Relaxed surfaces of Pd3Hg (I4/mmm)

Miller indices refer to the conventional cell with roughly a = 4.0 Å, c = 16.0 Å. A slab's termination, or an adsorbate's site, needn't be the most stable one. Unless it was free, the lattice is the bulk crystal's, which may come from another functional.

A (114) slab (8 Hg and 24 Pd atoms), relaxed in RPBE:
32
Lattice="5.7421 0 0 2.871 10.0829 0 0 0 21.3758" pbc="T T F"
Hg 5.742 1.88 6.959
Hg 2.871 6.921 6.983
Pd 2.871 1.877 7.207
Pd 1.448 4.379 7.214
Pd 4.294 4.379 7.213
Pd 5.741 6.932 7.222
Pd 4.314 9.433 7.194
Pd 7.168 9.433 7.194
Hg 2.87 0.215 9.534
Pd 5.741 0.229 9.484
Pd 1.417 2.725 9.515
Pd 4.325 2.725 9.514
Hg 5.742 5.245 9.53
Pd 2.871 5.293 9.504
Pd 4.299 7.772 9.509
Pd 7.184 7.772 9.509
Hg 2.872 3.601 11.842
Hg 2.871 8.653 11.846
Pd 1.417 1.09 11.861
Pd 4.325 1.09 11.861
Pd 5.743 3.587 11.891
Pd 4.314 6.127 11.867
Pd 7.171 6.127 11.867
Pd 5.742 8.605 11.872
Pd 2.871 1.939 14.169
Pd 1.445 4.466 14.181
Pd 4.3 4.466 14.182
Pd 2.872 6.966 14.153
Pd 4.319 9.519 14.163
Pd 7.165 9.519 14.162
Hg 5.742 1.936 14.417
Hg 5.743 6.977 14.392

A (114) slab with O added as an adsorbate (8 Hg, 1 O and 24 Pd atoms), relaxed in RPBE with the first 16 atoms held:
33
Lattice="5.7421 0 0 2.871 10.0829 0 0 0 21.3758" pbc="T T F"
Hg 5.742 1.88 5.709
Hg 2.871 6.921 5.733
Pd 4.314 9.433 5.944
Pd 7.168 9.433 5.944
Pd 2.871 1.877 5.957
Pd 1.448 4.379 5.964
Pd 4.294 4.379 5.963
Pd 5.741 6.932 5.972
Pd 5.741 0.229 8.234
Hg 2.87 0.215 8.284
Pd 1.417 2.725 8.265
Pd 4.325 2.725 8.264
Hg 5.742 5.245 8.28
Pd 2.871 5.293 8.254
Pd 4.299 7.772 8.259
Pd 7.184 7.772 8.259
Pd 1.414 1.095 10.605
Pd 4.331 1.096 10.605
Hg 2.872 3.604 10.585
Pd 4.308 6.118 10.612
Pd 7.179 6.118 10.615
Hg 2.873 8.631 10.598
Pd 5.744 8.612 10.591
Pd 5.744 3.586 10.694
Pd 2.873 1.908 12.898
Pd 4.311 9.518 12.89
Pd 7.178 9.518 12.887
Pd 1.397 4.431 12.972
Pd 4.35 4.431 12.968
Pd 2.865 6.965 13.018
Hg 5.742 7.038 13.038
Hg 5.746 1.898 13.161
O 2.877 5.22 14.102

A (114) slab with O added as an adsorbate (8 Hg, 1 O and 24 Pd atoms), relaxed in RPBE with the first 16 atoms held:
33
Lattice="5.7421 0 0 2.871 10.0829 0 0 0 21.3758" pbc="T T F"
Hg 5.742 1.88 5.709
Hg 2.871 6.921 5.733
Pd 4.314 9.433 5.944
Pd 7.168 9.433 5.944
Pd 2.871 1.877 5.957
Pd 1.448 4.379 5.964
Pd 4.294 4.379 5.963
Pd 5.741 6.932 5.972
Pd 5.741 0.229 8.234
Hg 2.87 0.215 8.284
Pd 1.417 2.725 8.265
Pd 4.325 2.725 8.264
Hg 5.742 5.245 8.28
Pd 2.871 5.293 8.254
Pd 4.299 7.772 8.259
Pd 7.184 7.772 8.259
Pd 1.422 1.06 10.628
Pd 4.321 1.062 10.626
Hg 2.872 3.586 10.576
Pd 5.744 3.576 10.619
Pd 4.303 6.131 10.615
Pd 7.182 6.131 10.616
Hg 2.871 8.645 10.594
Pd 5.742 8.634 10.654
Pd 2.875 1.89 12.895
Pd 1.461 4.425 12.91
Pd 4.287 4.425 12.908
Pd 2.876 6.929 13.026
Pd 4.346 9.482 13.037
Pd 7.139 9.485 13.027
Hg 5.746 1.966 13.114
Hg 5.746 6.863 13.071
O 2.864 8.632 14.151

A (114) slab with OH added as an adsorbate (1 H, 8 Hg, 1 O and 24 Pd atoms), relaxed in RPBE with the first 16 atoms held:
34
Lattice="5.7421 0 0 2.871 10.0829 0 0 0 21.3758" pbc="T T F"
Hg 5.742 1.88 5.709
Hg 2.871 6.921 5.733
Pd 4.314 9.433 5.944
Pd 7.168 9.433 5.944
Pd 2.871 1.877 5.957
Pd 1.448 4.379 5.964
Pd 4.294 4.379 5.963
Pd 5.741 6.932 5.972
Pd 5.741 0.229 8.234
Hg 2.87 0.215 8.284
Pd 1.417 2.725 8.265
Pd 4.325 2.725 8.264
Hg 5.742 5.245 8.28
Pd 2.871 5.293 8.254
Pd 4.299 7.772 8.259
Pd 7.184 7.772 8.259
Pd 1.412 1.093 10.597
Pd 4.329 1.093 10.598
Hg 2.87 3.604 10.612
Pd 4.311 6.105 10.613
Pd 7.171 6.105 10.614
Hg 2.87 8.644 10.57
Pd 5.742 8.586 10.597
Pd 5.741 3.614 10.723
Pd 2.869 1.848 12.897
Pd 2.866 6.983 12.867
Pd 4.323 9.472 12.883
Pd 7.157 9.472 12.882
Pd 1.407 4.368 13.025
Pd 4.329 4.367 13.024
Hg 5.738 6.933 13.087
Hg 5.741 1.84 13.173
O 2.869 4.594 14.604
H 2.869 3.765 15.118

A (114) slab with OH added as an adsorbate (1 H, 8 Hg, 1 O and 24 Pd atoms), relaxed in RPBE with the first 16 atoms held:
34
Lattice="5.7421 0 0 2.871 10.0829 0 0 0 21.3758" pbc="T T F"
Hg 5.742 1.88 5.709
Hg 2.871 6.921 5.733
Pd 4.314 9.433 5.944
Pd 7.168 9.433 5.944
Pd 2.871 1.877 5.957
Pd 1.448 4.379 5.964
Pd 4.294 4.379 5.963
Pd 5.741 6.932 5.972
Pd 5.741 0.229 8.234
Hg 2.87 0.215 8.284
Pd 1.417 2.725 8.265
Pd 4.325 2.725 8.264
Hg 5.742 5.245 8.28
Pd 2.871 5.293 8.254
Pd 4.299 7.772 8.259
Pd 7.184 7.772 8.259
Pd 1.414 1.093 10.597
Pd 4.327 1.094 10.598
Hg 2.87 3.601 10.611
Pd 4.312 6.105 10.615
Pd 7.171 6.105 10.616
Hg 2.87 8.648 10.566
Pd 5.741 8.584 10.6
Pd 5.74 3.618 10.714
Pd 2.869 1.846 12.894
Pd 2.867 6.99 12.866
Pd 4.32 9.471 12.882
Pd 7.159 9.472 12.88
Pd 1.408 4.388 13.026
Pd 4.327 4.388 13.025
Hg 5.739 6.941 13.103
Hg 5.741 1.846 13.155
O 2.868 4.415 14.614
H 2.867 5.288 15.046
